Relaxed point defects in Cs4SnSe4 (P-43n)

Each is one defect in a periodic cell, named by the atoms that it adds and removes. Nearby atoms may have rearranged, and its site needn't be the most stable one. Unless it was free, the lattice is the bulk crystal's, which may come from another functional.

One Se vacancy (Cs32Se31Sn8, charge +2), relaxed in r2SCAN+rVV10:
71
Lattice="14.4666 0 0 0 14.4666 0 0 0 14.4666" pbc="T T T"
Sn 7.236 3.614 0.014
Sn 14.464 14.457 0.024
Cs 12.48 5.067 1.223
Cs 1.967 9.417 1.226
Se 13.018 1.488 1.445
Se 8.813 4.976 1.442
Se 5.647 9.475 1.392
Se 1.46 13.052 1.535
Se 5.815 2.209 1.581
Se 8.64 12.223 1.576
Cs 5.036 13.222 1.84
Cs 9.441 1.226 1.943
Cs 2.229 2.285 2.011
Cs 5.274 6.012 2.182
Cs 9.211 8.469 2.163
Cs 12.228 12.249 2.182
Se 1.601 5.811 2.26
Se 12.892 8.661 2.257
Sn 14.463 7.224 3.612
Cs 13.071 2.023 4.942
Cs 9.477 5.096 5.018
Se 13.088 5.635 5.025
Se 1.435 8.777 5.02
Cs 5.04 9.404 4.967
Cs 1.144 12.287 4.984
Cs 6.181 2.295 5.166
Cs 8.491 12.274 5.23
Se 4.765 13.294 5.425
Se 9.491 1.419 5.659
Se 5.758 5.766 5.769
Se 8.658 8.716 5.762
Se 12.258 12.888 5.814
Cs 2.217 5.403 6.024
Cs 12.243 9.179 5.982
Sn 7.222 7.234 7.215
Sn 10.88 14.463 7.231
Sn 3.879 14.143 7.525
Cs 12.248 5.252 8.482
Cs 2.173 9.168 8.5
Se 4.804 1.648 8.614
Se 12.301 1.563 8.619
Se 2.095 12.925 8.634
Se 8.667 5.779 8.686
Se 5.734 8.685 8.662
Se 9.476 13.065 8.809
Cs 8.536 2.227 9.224
Se 13.073 8.789 9.441
Cs 9.524 9.346 9.413
Cs 5.041 5.168 9.519
Se 1.431 5.63 9.464
Cs 6.277 12.008 9.479
Cs 13.095 12.422 9.503
Cs 1.168 2.039 9.617
Sn 14.461 7.206 10.846
Se 12.885 5.78 12.211
Se 1.575 8.635 12.216
Cs 12.227 2.196 12.297
Cs 9.205 5.993 12.289
Cs 5.24 8.44 12.305
Cs 2.188 12.207 12.361
Cs 5.051 1.269 12.483
Cs 9.472 13.237 12.537
Se 8.627 2.225 12.881
Se 5.792 12.269 12.913
Se 1.492 1.427 13.032
Se 8.786 9.506 12.969
Se 13.035 12.977 13.038
Se 5.636 4.978 13.071
Cs 1.968 5.066 13.236
Cs 12.476 9.39 13.232
Sn 7.237 10.847 14.448

One Se vacancy (Cs32Se31Sn8, charge -2), relaxed in r2SCAN+rVV10:
71
Lattice="14.4666 0 0 0 14.4666 0 0 0 14.4666" pbc="T T T"
Sn 0.003 14.426 0.065
Se 5.551 9.513 1.313
Se 8.888 4.946 1.371
Cs 12.623 5.118 1.377
Cs 1.81 9.276 1.39
Se 13.036 1.473 1.485
Se 5.884 2.18 1.532
Se 8.58 12.264 1.525
Se 1.402 12.94 1.543
Cs 4.982 13.201 1.925
Cs 9.481 1.234 1.965
Cs 2.3 2.126 2.208
Se 1.891 5.537 2.217
Cs 5.352 6.024 2.178
Cs 9.116 8.469 2.154
Se 12.585 8.797 2.154
Cs 12.201 12.242 2.254
Sn 0.013 7.146 3.625
Cs 9.499 5.058 5.011
Cs 5.061 9.563 4.997
Cs 13.328 1.831 5.083
Cs 1.245 12.333 5.14
Se 12.988 5.283 5.166
Se 1.63 8.92 5.168
Cs 8.396 12.281 5.239
Cs 6.135 2.207 5.275
Se 4.876 13.266 5.563
Se 9.555 1.4 5.656
Se 5.797 5.791 5.763
Se 8.733 8.713 5.758
Cs 12.385 9 5.893
Se 12.2 12.766 5.903
Cs 2.173 5.451 5.961
Sn 3.241 0.33 7
Sn 7.243 7.274 7.202
Sn 10.861 14.412 7.279
Cs 12.252 5.168 8.539
Se 5.807 8.778 8.648
Cs 2.201 9.295 8.569
Se 12.274 1.473 8.727
Se 4.873 1.604 8.671
Se 8.677 5.82 8.703
Se 2.254 13 8.702
Se 9.357 13.091 8.82
Cs 5.8 12.477 9.016
Cs 8.411 2.231 9.173
Cs 5.019 5.107 9.41
Cs 9.439 9.494 9.38
Cs 13.286 12.396 9.443
Se 1.432 5.639 9.492
Se 13.013 8.742 9.481
Cs 1.258 1.963 9.638
Sn 14.46 7.201 10.875
Cs 5.212 8.474 12.21
Cs 12.289 2.208 12.335
Se 12.923 5.763 12.287
Cs 9.277 6.014 12.266
Se 1.541 8.637 12.28
Cs 2.197 12.211 12.31
Cs 5.069 1.268 12.354
Cs 9.443 13.198 12.453
Se 8.684 2.2 12.838
Se 5.821 12.27 12.775
Se 5.73 4.989 12.996
Se 8.75 9.476 12.989
Se 13.011 13.03 13.012
Se 1.534 1.401 13.112
Cs 12.439 9.424 13.227
Cs 2.035 5.031 13.255
Sn 7.28 3.594 14.432
Sn 7.178 10.872 14.401

One Se vacancy (Cs32Se31Sn8, charge +1, atomic moments summing to 0.5 μB), relaxed in r2SCAN+rVV10:
71
Lattice="14.4666 0 0 0 14.4666 0 0 0 14.4666" pbc="T T T"
Sn 7.231 3.615 0.007
Sn 14.457 14.446 0.048
Cs 12.474 5.051 1.227
Cs 1.966 9.428 1.237
Se 8.814 4.989 1.424
Se 5.636 9.481 1.38
Se 12.998 1.487 1.45
Se 5.823 2.225 1.595
Se 8.644 12.226 1.563
Se 1.439 13.044 1.576
Cs 9.428 1.225 1.947
Cs 5.043 13.215 1.894
Cs 2.239 2.258 2.059
Cs 5.279 6.022 2.191
Cs 9.202 8.477 2.167
Cs 12.233 12.242 2.213
Se 1.601 5.798 2.257
Se 12.89 8.64 2.251
Sn 14.464 7.209 3.615
Cs 13.143 1.988 4.97
Cs 9.458 5.077 5.012
Se 13.083 5.621 5.024
Se 1.434 8.763 5.02
Cs 5.047 9.464 4.989
Cs 1.227 12.293 5.081
Cs 8.465 12.287 5.237
Cs 6.156 2.202 5.258
Se 4.886 13.175 5.553
Se 9.538 1.429 5.652
Se 8.668 8.705 5.743
Se 5.773 5.761 5.761
Se 12.27 12.875 5.821
Cs 2.23 5.384 6.043
Cs 12.244 9.179 5.993
Sn 3.5 0.016 7.234
Sn 7.222 7.242 7.211
Sn 10.891 14.452 7.246
Cs 12.243 5.231 8.488
Cs 2.19 9.183 8.517
Se 12.313 1.556 8.633
Se 4.894 1.554 8.699
Se 8.682 5.793 8.678
Se 5.76 8.72 8.651
Se 2.252 12.852 8.724
Se 9.46 13.07 8.802
Cs 8.488 2.215 9.208
Cs 5.989 12.29 9.186
Cs 9.435 9.437 9.428
Cs 5.052 5.1 9.486
Se 1.416 5.612 9.485
Se 13.041 8.77 9.455
Cs 13.209 12.43 9.469
Cs 1.238 1.956 9.622
Sn 14.451 7.202 10.855
Se 12.878 5.773 12.228
Cs 5.255 8.472 12.25
Se 1.567 8.628 12.23
Cs 12.239 2.184 12.28
Cs 9.204 5.988 12.264
Cs 5.063 1.249 12.448
Cs 2.213 12.217 12.354
Cs 9.45 13.219 12.486
Se 5.834 12.241 12.842
Se 8.636 2.228 12.882
Se 8.811 9.464 13.024
Se 13.032 12.98 13.043
Se 1.492 1.426 13.075
Se 5.639 4.993 13.069
Cs 1.979 5.058 13.229
Cs 12.474 9.395 13.222
Sn 7.234 10.849 14.436

One Sn vacancy (Cs32Se32Sn7, charge -4), relaxed in r2SCAN+rVV10:
71
Lattice="14.4666 0 0 0 14.4666 0 0 0 14.4666" pbc="T T T"
Sn 7.269 3.663 0.079
Cs 12.476 5.033 1.268
Se 5.703 9.354 1.292
Cs 2.02 9.563 1.306
Se 12.917 1.5 1.373
Se 8.852 5.069 1.482
Se 8.738 12.173 1.459
Se 1.379 13.08 1.553
Se 5.894 2.31 1.701
Cs 5.036 13.262 1.841
Cs 9.37 1.185 2.076
Cs 2.215 2.29 2.125
Se 1.53 5.938 2.123
Cs 9.222 8.502 2.202
Se 12.845 8.714 2.162
Cs 5.212 5.922 2.332
Cs 12.344 12.313 2.32
Sn 14.43 7.311 3.566
Se 12.959 5.771 4.938
Se 1.341 8.934 4.915
Cs 5.019 9.354 4.941
Cs 13.189 2.039 4.973
Cs 9.353 4.909 5.079
Cs 8.511 12.204 5.191
Se 5.186 12.693 5.152
Se 2.046 2.085 5.465
Cs 1.716 13.01 5.507
Se 9.409 1.394 5.687
Se 8.785 8.605 5.736
Cs 5.517 1.722 5.777
Se 5.853 5.673 5.849
Se 12.294 12.919 5.835
Cs 2.195 5.394 6.033
Cs 12.333 9.308 6.046
Sn 7.274 7.227 7.234
Sn 10.851 14.463 7.232
Cs 12.333 5.153 8.418
Cs 2.196 9.069 8.43
Se 12.293 1.542 8.628
Se 5.853 8.782 8.619
Se 8.787 5.851 8.731
Cs 5.515 12.732 8.689
Se 9.407 13.067 8.777
Cs 1.72 1.452 8.958
Se 2.043 12.378 8.999
Se 5.192 1.758 9.314
Cs 8.515 2.255 9.276
Cs 9.352 9.551 9.385
Cs 5.02 5.1 9.524
Se 1.341 5.529 9.549
Se 12.96 8.692 9.525
Cs 13.186 12.423 9.492
Sn 14.431 7.153 10.898
Cs 12.345 2.151 12.142
Cs 5.212 8.537 12.134
Se 12.846 5.75 12.301
Cs 9.222 5.963 12.265
Se 1.53 8.525 12.341
Cs 2.211 12.173 12.338
Cs 9.364 13.277 12.387
Cs 5.037 1.198 12.625
Se 5.89 12.148 12.765
Se 1.379 1.383 12.908
Se 8.741 2.291 13.006
Se 8.854 9.397 12.985
Se 12.912 12.966 13.09
Cs 2.02 4.9 13.16
Se 5.701 5.104 13.173
Cs 12.478 9.432 13.196
Sn 7.268 10.799 14.387
Sn 14.426 14.465 14.464

One Sn vacancy (Cs32Se32Sn7, charge -3, atomic moments summing to 0.6 μB), relaxed in r2SCAN+rVV10:
71
Lattice="14.4666 0 0 0 14.4666 0 0 0 14.4666" pbc="T T T"
Sn 7.264 3.648 0.06
Cs 12.473 5.037 1.254
Se 5.694 9.381 1.318
Cs 2.005 9.54 1.292
Se 12.95 1.5 1.386
Se 8.846 5.049 1.466
Se 8.721 12.187 1.492
Se 1.411 13.078 1.543
Se 5.877 2.285 1.668
Cs 5.036 13.249 1.884
Cs 9.392 1.203 2.054
Cs 2.212 2.276 2.146
Se 1.538 5.912 2.151
Cs 9.225 8.487 2.195
Se 12.852 8.699 2.181
Cs 5.227 5.936 2.308
Cs 12.342 12.304 2.308
Sn 14.435 7.292 3.581
Se 1.357 8.901 4.941
Cs 13.216 2.024 4.994
Se 12.976 5.74 4.953
Cs 5.023 9.376 4.953
Cs 9.356 4.921 5.07
Cs 8.483 12.224 5.206
Se 5.135 12.741 5.236
Cs 1.638 12.939 5.446
Se 2.099 1.999 5.515
Se 9.417 1.394 5.679
Cs 5.601 1.78 5.702
Se 8.751 8.617 5.735
Se 5.821 5.684 5.846
Se 12.285 12.911 5.836
Cs 2.195 5.351 6.02
Cs 12.311 9.287 6.026
Sn 7.251 7.228 7.233
Sn 10.85 14.463 7.231
Cs 12.311 5.176 8.438
Cs 2.196 9.115 8.444
Se 12.283 1.55 8.628
Se 5.821 8.771 8.622
Se 8.752 5.84 8.731
Cs 5.601 12.669 8.756
Se 9.417 13.066 8.784
Cs 1.631 1.525 9.02
Se 2.099 12.467 8.952
Se 5.134 1.708 9.227
Cs 8.483 2.234 9.257
Cs 9.357 9.538 9.395
Cs 5.022 5.08 9.511
Se 1.357 5.562 9.523
Se 12.978 8.724 9.51
Cs 13.215 12.439 9.47
Sn 14.436 7.171 10.882
Cs 12.343 2.16 12.156
Cs 5.227 8.522 12.158
Se 12.852 5.765 12.282
Cs 9.225 5.976 12.271
Se 1.538 8.551 12.313
Cs 2.211 12.186 12.32
Cs 9.388 13.258 12.409
Cs 5.035 1.21 12.584
Se 5.874 12.174 12.798
Se 1.411 1.386 12.92
Se 8.723 2.277 12.973
Se 8.847 9.415 13
Se 5.693 5.077 13.146
Se 12.947 12.966 13.079
Cs 2.004 4.924 13.174
Cs 12.474 9.427 13.21
Sn 7.263 10.814 14.406
Sn 14.449 -0.001 14.465

One interstitial Se atom (Cs32Se33Sn8, charge -2), loosely relaxed in r2SCAN+rVV10:
73
Lattice="14.4666 0 0 0 14.4666 0 0 0 14.4666" pbc="T T T"
Se 12.885 1.29 1.242
Se 6.377 1.868 1.273
Se 9.08 4.984 1.347
Cs 12.731 4.988 1.34
Se 5.519 9.737 1.34
Cs 1.914 9.167 1.365
Se 1.298 12.723 1.374
Se 8.601 12.329 1.546
Se 3.908 3.763 1.826
Cs 4.866 13.322 1.827
Cs 9.604 1.235 2.097
Cs 5.808 6.374 2.2
Cs 9.16 8.547 2.156
Cs 12.162 12.243 2.168
Se 2.041 5.386 2.342
Se 12.617 8.806 2.367
Cs 1.598 1.67 2.591
Sn 14.429 7.201 3.536
Cs 5.612 2.383 4.84
Cs 13.052 2.104 5.044
Cs 9.397 5.106 5.011
Cs 4.854 9.493 5.023
Cs 1.134 12.463 5.036
Se 12.9 5.677 5.115
Se 1.296 8.914 5.118
Cs 8.346 12.374 5.191
Se 4.865 13.182 5.532
Se 9.309 1.488 5.69
Se 8.591 8.827 5.725
Se 12.104 12.952 5.74
Se 5.747 5.852 5.811
Cs 2.155 5.302 5.885
Se 1.982 1.602 6.042
Cs 12.237 9.165 6.017
Sn 3.539 0.038 7.244
Sn 10.749 0.045 7.203
Sn 7.203 7.343 7.219
Cs 12.292 5.265 8.534
Cs 2.147 9.17 8.502
Se 12.183 1.575 8.624
Se 8.716 5.925 8.669
Se 5.749 8.784 8.706
Se 2.251 12.842 8.668
Se 4.954 1.464 8.781
Se 9.405 13.083 8.798
Cs 8.389 2.325 9.11
Cs 5.96 12.342 9.137
Cs 13.203 12.443 9.291
Cs 5.038 5.078 9.412
Cs 9.455 9.509 9.437
Cs 1.192 1.988 9.524
Se 1.459 5.623 9.455
Se 13.059 8.75 9.614
Sn 0.09 7.149 10.935
Cs 12.415 2.18 12.186
Cs 9.433 6.093 12.214
Cs 2.26 12.115 12.239
Se 13.052 5.704 12.346
Se 1.678 8.543 12.316
Cs 5.307 8.468 12.273
Cs 5.05 1.401 12.497
Cs 9.451 13.355 12.492
Se 8.95 2.382 12.641
Se 5.867 12.351 12.746
Se 12.994 12.866 12.821
Se 5.972 5.056 12.948
Se 1.511 1.242 12.992
Se 8.794 9.528 13.049
Cs 12.539 9.339 13.33
Cs 2.272 4.842 13.385
Sn 7.524 3.603 14.343
Sn 14.423 14.27 14.347
Sn 7.21 10.981 14.399

One interstitial Se atom (Cs32Se33Sn8, charge -1, atomic moments summing to 0.6 μB), loosely relaxed in r2SCAN+rVV10:
73
Lattice="14.4666 0 0 0 14.4666 0 0 0 14.4666" pbc="T T T"
Se 12.823 1.236 1.291
Cs 12.671 4.945 1.283
Se 9.108 5.017 1.285
Cs 1.938 9.189 1.33
Se 6.024 2.265 1.424
Se 5.526 9.785 1.361
Se 1.282 12.713 1.388
Se 8.611 12.373 1.534
Cs 4.885 13.375 1.83
Cs 9.408 1.301 2.003
Cs 9.25 8.607 2.136
Se 3.834 4.043 2.21
Cs 5.995 6.472 2.197
Cs 12.16 12.192 2.176
Se 12.756 8.686 2.291
Se 1.674 5.585 2.351
Cs 1.65 1.666 2.493
Sn 14.408 7.178 3.641
Cs 13.044 2.025 5.002
Cs 5.669 2.353 5.043
Cs 9.417 5.063 4.998
Cs 4.924 9.493 5.034
Cs 1.139 12.415 5.042
Se 12.949 5.639 5.111
Se 1.345 8.804 5.082
Cs 8.341 12.348 5.192
Se 4.86 13.148 5.535
Se 9.332 1.451 5.653
Se 8.658 8.795 5.682
Se 12.114 12.896 5.746
Cs 2.284 5.16 5.827
Se 5.807 5.864 5.779
Se 1.944 1.518 5.995
Cs 12.249 9.159 6.058
Sn 3.521 0.004 7.235
Sn 10.757 0.012 7.19
Sn 7.27 7.331 7.201
Cs 12.332 5.212 8.534
Cs 2.204 9.13 8.493
Se 12.177 1.55 8.615
Se 8.776 5.897 8.644
Se 4.931 1.478 8.741
Se 5.819 8.784 8.679
Se 2.26 12.809 8.677
Se 9.392 13.073 8.782
Cs 8.404 2.297 9.12
Cs 5.959 12.342 9.138
Cs 13.213 12.433 9.283
Cs 5.075 5.104 9.392
Se 1.493 5.594 9.417
Cs 9.476 9.504 9.433
Cs 1.185 1.955 9.528
Se 13.1 8.717 9.58
Sn 0.122 7.109 10.903
Cs 12.323 2.152 12.214
Cs 9.419 6.09 12.182
Cs 5.303 8.558 12.244
Se 13.057 5.673 12.302
Se 1.689 8.52 12.295
Cs 2.251 12.126 12.255
Cs 5.072 1.384 12.439
Cs 9.478 13.297 12.443
Se 8.775 2.284 12.747
Se 5.875 12.379 12.758
Se 13.009 12.871 12.807
Se 5.917 5.153 12.944
Se 1.503 1.289 13.076
Se 8.807 9.537 13.068
Cs 12.568 9.332 13.254
Cs 2.272 4.868 13.439
Sn 7.432 3.705 14.351
Sn 7.219 11.004 14.405
Sn 14.398 14.267 14.369

One interstitial Sn atom (Cs32Se32Sn9, charge +4), relaxed in r2SCAN+rVV10:
73
Lattice="14.4666 0 0 0 14.4666 0 0 0 14.4666" pbc="T T T"
Sn 0.326 0.01 0.007
Sn 4.005 0.005 0.004
Sn 7.128 10.989 0.054
Se 13.422 1.595 1.298
Se 5.497 1.672 1.271
Cs 12.33 5.103 1.258
Cs 1.819 9.521 1.258
Se 5.534 9.567 1.324
Se 8.779 12.152 1.522
Se 2.205 13.324 1.481
Cs 9.707 1.145 1.975
Se 8.201 4.455 1.967
Se 1.457 5.981 2.109
Cs 5.043 6.165 2.228
Se 12.723 8.686 2.233
Cs 9.055 8.309 2.289
Cs 12.272 12.207 2.34
Cs 2.175 2.619 2.484
Cs 5.534 12.868 2.835
Sn 14.35 7.279 3.601
Se 13.007 5.61 4.931
Cs 6.052 2.262 5.037
Se 1.313 8.842 4.973
Cs 13.242 1.973 5.062
Cs 4.9 9.331 5.119
Cs 9.454 4.996 5.226
Cs 1.267 12.418 5.269
Cs 8.557 12.198 5.449
Se 9.501 1.348 5.577
Se 2.273 1.42 5.67
Se 8.622 8.666 5.742
Se 5.723 5.778 5.755
Se 12.265 12.863 5.859
Cs 2.117 5.278 6.005
Cs 12.216 9.163 6.048
Se 5.082 12.771 6.071
Sn 3.677 0.013 7.24
Sn 10.874 0.007 7.238
Sn 7.162 7.241 7.234
Se 5.099 1.714 8.399
Cs 12.217 5.316 8.425
Cs 2.114 9.205 8.464
Se 12.264 1.618 8.62
Se 8.624 5.816 8.723
Se 5.715 8.701 8.71
Se 2.277 13.073 8.814
Se 9.496 13.13 8.893
Cs 8.564 2.283 9.028
Cs 1.266 2.071 9.212
Cs 9.45 9.481 9.246
Cs 4.901 5.15 9.347
Cs 6.046 12.217 9.434
Cs 13.239 12.513 9.417
Se 1.317 5.647 9.5
Se 13.009 8.873 9.543
Sn 14.347 7.2 10.875
Cs 5.524 1.608 11.637
Cs 2.166 11.86 11.994
Cs 12.27 2.265 12.139
Se 12.717 5.788 12.233
Cs 9.052 6.165 12.177
Cs 5.033 8.309 12.239
Se 1.445 8.498 12.377
Se 8.191 10.029 12.5
Cs 9.689 13.325 12.497
Se 8.777 2.318 12.949
Se 2.208 1.156 12.996
Se 5.539 4.911 13.149
Cs 1.82 4.962 13.219
Cs 12.318 9.379 13.21
Se 5.491 12.803 13.198
Se 13.415 12.896 13.186
Sn 7.135 3.489 14.42

One interstitial Sn atom (Cs32Se32Sn9, charge +2), relaxed in r2SCAN+rVV10:
73
Lattice="14.4666 0 0 0 14.4666 0 0 0 14.4666" pbc="T T T"
Sn 0.036 0.019 0.019
Sn 7.68 0.02 0.045
Sn 7.254 10.859 0.054
Cs 12.533 5.064 1.229
Cs 1.857 9.43 1.223
Se 5.515 9.526 1.248
Se 6.003 1.795 1.355
Se 13.096 1.499 1.489
Se 8.753 4.92 1.454
Se 1.452 13.013 1.49
Se 8.6 12.154 1.775
Cs 2.233 2.225 2.194
Se 1.578 5.821 2.244
Cs 5.214 6.118 2.236
Cs 9.229 8.412 2.22
Se 12.856 8.636 2.229
Cs 12.316 12.252 2.218
Cs 4.797 12.99 2.287
Cs 9.816 1.514 2.391
Sn 14.456 7.241 3.626
Se 13.033 5.665 4.997
Se 1.412 8.84 4.973
Cs 13.299 2.024 5.119
Cs 9.464 5.082 5.127
Cs 5.003 9.448 5.053
Cs 1.227 12.499 5.098
Cs 5.998 2.201 5.236
Cs 8.486 12.278 5.357
Se 8.667 8.693 5.74
Se 9.449 1.495 5.778
Se 2.278 1.571 5.768
Se 5.764 5.782 5.762
Se 5.038 13.02 5.763
Se 12.23 12.958 5.77
Cs 2.179 5.277 6.007
Cs 12.269 9.248 5.983
Sn 3.625 0.028 7.249
Sn 7.206 7.257 7.223
Sn 10.881 0.025 7.254
Cs 12.261 5.268 8.477
Cs 2.17 9.253 8.454
Se 5.047 1.498 8.733
Se 12.244 1.562 8.722
Se 8.651 5.813 8.718
Se 5.76 8.738 8.674
Se 2.277 12.955 8.73
Se 9.463 13.021 8.744
Cs 8.486 2.23 9.16
Cs 9.46 9.427 9.334
Cs 6.004 12.314 9.26
Cs 1.234 2.033 9.391
Cs 4.996 5.064 9.385
Cs 13.298 12.49 9.383
Se 1.414 5.686 9.481
Se 13.022 8.846 9.468
Sn 14.449 7.27 10.834
Cs 9.807 12.968 12.141
Cs 4.768 1.481 12.206
Se 12.856 5.854 12.224
Cs 9.224 6.061 12.242
Cs 5.205 8.365 12.203
Se 1.565 8.689 12.221
Cs 12.3 2.233 12.277
Cs 2.228 12.278 12.301
Se 8.554 2.218 12.738
Se 1.425 1.503 13.001
Se 8.722 9.553 12.978
Se 13.097 12.992 13.024
Se 5.551 4.95 13.175
Cs 1.869 5.082 13.234
Cs 12.503 9.425 13.232
Se 6.048 12.731 13.15
Sn 7.245 3.612 14.425

One interstitial Sn atom (Cs32Se32Sn9, charge +3, atomic moments summing to 0.6 μB), relaxed in r2SCAN+rVV10:
73
Lattice="14.4666 0 0 0 14.4666 0 0 0 14.4666" pbc="T T T"
Sn 0.032 0.02 0.014
Sn 7.501 0.008 0.019
Sn 7.256 3.595 -0.001
Sn 7.247 10.882 0.011
Cs 12.566 5.058 1.235
Cs 1.852 9.438 1.227
Se 5.591 9.595 1.316
Se 6.012 1.743 1.383
Se 13.096 1.504 1.483
Se 8.788 4.872 1.458
Se 1.439 13.011 1.488
Se 8.568 12.469 1.593
Cs 2.177 2.245 2.21
Se 1.588 5.84 2.242
Cs 9.254 8.37 2.24
Se 12.845 8.64 2.229
Cs 12.368 12.245 2.225
Cs 5.194 6.166 2.262
Cs 4.72 12.994 2.346
Cs 9.838 1.465 2.399
Sn 14.453 7.249 3.627
Se 13.036 5.666 4.989
Se 1.401 8.849 4.975
Cs 13.302 2.026 5.135
Cs 4.968 9.449 5.128
Cs 1.218 12.497 5.124
Cs 9.479 5.069 5.167
Cs 6.003 2.209 5.259
Cs 8.49 12.278 5.313
Se 8.66 8.698 5.737
Se 9.439 1.506 5.788
Se 2.291 1.562 5.758
Se 5.77 5.79 5.76
Se 5.055 13.011 5.774
Se 12.217 12.965 5.751
Cs 2.167 5.272 6.007
Cs 12.273 9.249 5.996
Sn 3.634 0.026 7.247
Sn 10.875 0.024 7.248
Sn 7.21 7.258 7.232
Cs 12.272 5.261 8.473
Cs 2.164 9.248 8.462
Se 5.067 1.5 8.714
Se 12.222 1.55 8.741
Se 8.655 5.812 8.729
Se 5.764 8.726 8.698
Se 2.291 12.956 8.737
Se 9.443 13.007 8.709
Cs 8.495 2.233 9.183
Cs 6.004 12.297 9.224
Cs 4.97 5.054 9.329
Cs 9.476 9.437 9.302
Cs 1.22 2.022 9.365
Cs 13.303 12.486 9.356
Se 1.409 5.668 9.49
Se 13.033 8.841 9.48
Sn 14.453 7.259 10.839
Cs 4.715 1.487 12.141
Cs 9.839 13.011 12.098
Se 12.849 5.856 12.233
Cs 9.256 6.119 12.229
Cs 5.188 8.313 12.194
Se 1.582 8.668 12.229
Cs 12.355 2.248 12.268
Cs 2.178 12.257 12.279
Se 8.567 1.991 12.892
Se 1.429 1.499 13
Se 8.773 9.608 13.009
Se 13.099 12.992 13.017
Se 5.611 4.885 13.145
Se 6.018 12.753 13.105
Cs 1.86 5.07 13.24
Cs 12.554 9.435 13.232

One interstitial Sn atom (Cs32Se32Sn9, charge +1, atomic moments summing to 0.6 μB), loosely relaxed in r2SCAN+rVV10:
73
Lattice="14.4666 0 0 0 14.4666 0 0 0 14.4666" pbc="T T T"
Sn 0.014 0.018 0.009
Sn 7.198 3.664 0.01
Sn 7.606 0.058 0.071
Sn 7.266 10.862 0.055
Cs 12.558 5.089 1.235
Cs 1.876 9.41 1.217
Se 5.537 9.484 1.236
Se 5.885 1.615 1.443
Se 13.084 1.502 1.485
Se 8.926 5.022 1.478
Se 1.419 13.004 1.487
Se 8.613 12.099 1.802
Cs 2.268 2.202 2.168
Cs 5.297 6.068 2.167
Cs 9.257 8.445 2.227
Cs 12.274 12.268 2.21
Cs 9.768 1.595 2.338
Se 1.623 5.82 2.275
Se 12.891 8.658 2.25
Cs 4.767 12.863 2.324
Sn 0.02 7.244 3.635
Se 13.07 5.686 5.03
Se 1.418 8.843 5.006
Cs 5.018 9.413 5.024
Cs 13.296 2.026 5.094
Cs 9.475 5.102 5.095
Cs 1.239 12.493 5.099
Cs 6.005 2.161 5.189
Cs 8.482 12.289 5.348
Se 2.271 1.549 5.759
Se 9.48 1.497 5.76
Se 5.787 5.773 5.751
Se 8.673 8.703 5.76
Se 5.031 12.979 5.806
Se 12.26 12.953 5.776
Cs 2.214 5.252 6.005
Cs 12.257 9.258 5.978
Sn 10.894 0.02 7.247
Sn 7.212 7.25 7.227
Sn 3.62 0.02 7.257
Cs 12.238 5.25 8.485
Cs 2.184 9.262 8.471
Se 5.038 1.504 8.721
Se 12.256 1.551 8.723
Se 8.66 5.812 8.719
Se 5.752 8.746 8.651
Se 2.266 12.956 8.749
Se 9.482 13 8.727
Cs 8.482 2.233 9.138
Cs 6.016 12.322 9.294
Cs 1.238 2.032 9.398
Cs 4.996 5.087 9.407
Se 13.026 8.837 9.442
Cs 9.451 9.407 9.365
Cs 13.292 12.481 9.396
Se 1.39 5.694 9.461
Sn 14.437 7.269 10.834
Cs 4.799 1.565 12.231
Se 12.837 5.855 12.211
Cs 5.197 8.439 12.192
Se 1.544 8.713 12.205
Cs 9.764 13.049 12.157
Cs 12.241 2.24 12.298
Cs 9.165 6.03 12.292
Cs 2.265 12.298 12.32
Se 8.524 2.132 12.713
Se 1.413 1.492 12.989
Se 5.507 5.067 13.024
Se 8.739 9.577 12.958
Se 13.092 12.983 13.007
Cs 1.879 5.103 13.239
Cs 12.486 9.415 13.238
Se 6.016 12.705 13.151

Se in place of one Cs atom (Cs31Se33Sn8, charge +1), loosely relaxed in r2SCAN+rVV10:
72
Lattice="14.4666 0 0 0 14.4666 0 0 0 14.4666" pbc="T T T"
Sn 0.243 0.098 0.041
Sn 7.227 10.846 0.045
Cs 12.216 5.181 1.16
Cs 2.047 9.352 1.235
Se 1.393 12.784 1.329
Se 8.76 5.085 1.413
Se 5.646 9.386 1.387
Se 5.998 2.158 1.509
Se 13.828 2.041 1.641
Se 8.604 12.224 1.658
Cs 9.611 1.182 1.838
Cs 4.936 13.329 1.978
Se 1.357 5.465 2.122
Cs 5.212 5.821 2.176
Cs 9.174 8.49 2.234
Se 12.941 8.562 2.186
Cs 12.229 12.1 2.438
Se 1.179 3.18 2.744
Sn 14.33 7.122 3.69
Se 1.56 8.554 4.835
Cs 9.335 4.927 5.027
Cs 5.122 9.402 4.985
Cs 1.28 12.448 4.963
Cs 5.918 2.119 5.133
Se 12.95 5.583 5.059
Cs 13.192 1.938 5.235
Cs 8.443 12.235 5.295
Se 9.467 1.318 5.593
Se 4.989 12.954 5.649
Se 2.224 1.473 5.705
Se 5.756 5.739 5.772
Se 8.723 8.643 5.792
Se 12.308 12.849 5.935
Cs 2.212 5.094 6.043
Cs 12.248 9.207 6.097
Sn 7.225 7.2 7.232
Sn 3.604 14.404 7.189
Sn 10.824 14.435 7.248
Cs 2.218 9.161 8.389
Cs 12.224 5.301 8.57
Se 2.187 12.83 8.59
Se 12.171 1.596 8.662
Se 8.676 5.751 8.699
Se 5.772 8.676 8.675
Se 4.956 1.38 8.774
Se 9.469 13.019 8.842
Cs 1.239 1.977 9.229
Cs 8.424 2.187 9.166
Cs 5.98 12.248 9.2
Cs 5.029 4.998 9.428
Se 1.373 5.636 9.475
Se 13.113 8.912 9.533
Cs 9.415 9.427 9.467
Cs 13.229 12.615 9.596
Sn 0.042 7.272 10.883
Cs 12.369 2.406 12.096
Cs 9.192 6.074 12.243
Cs 2.386 12.139 12.156
Se 12.896 5.948 12.304
Cs 5.339 8.427 12.257
Se 1.665 8.595 12.287
Cs 5.104 1.251 12.493
Cs 9.275 13.281 12.472
Se 1.454 1.171 12.628
Se 8.834 2.355 12.825
Se 5.822 12.228 12.917
Se 5.673 4.955 13.012
Cs 2.001 4.742 13.123
Se 8.868 9.526 13.092
Cs 12.538 9.632 13.221
Se 12.416 13.793 13.843
Sn 7.313 3.612 14.413
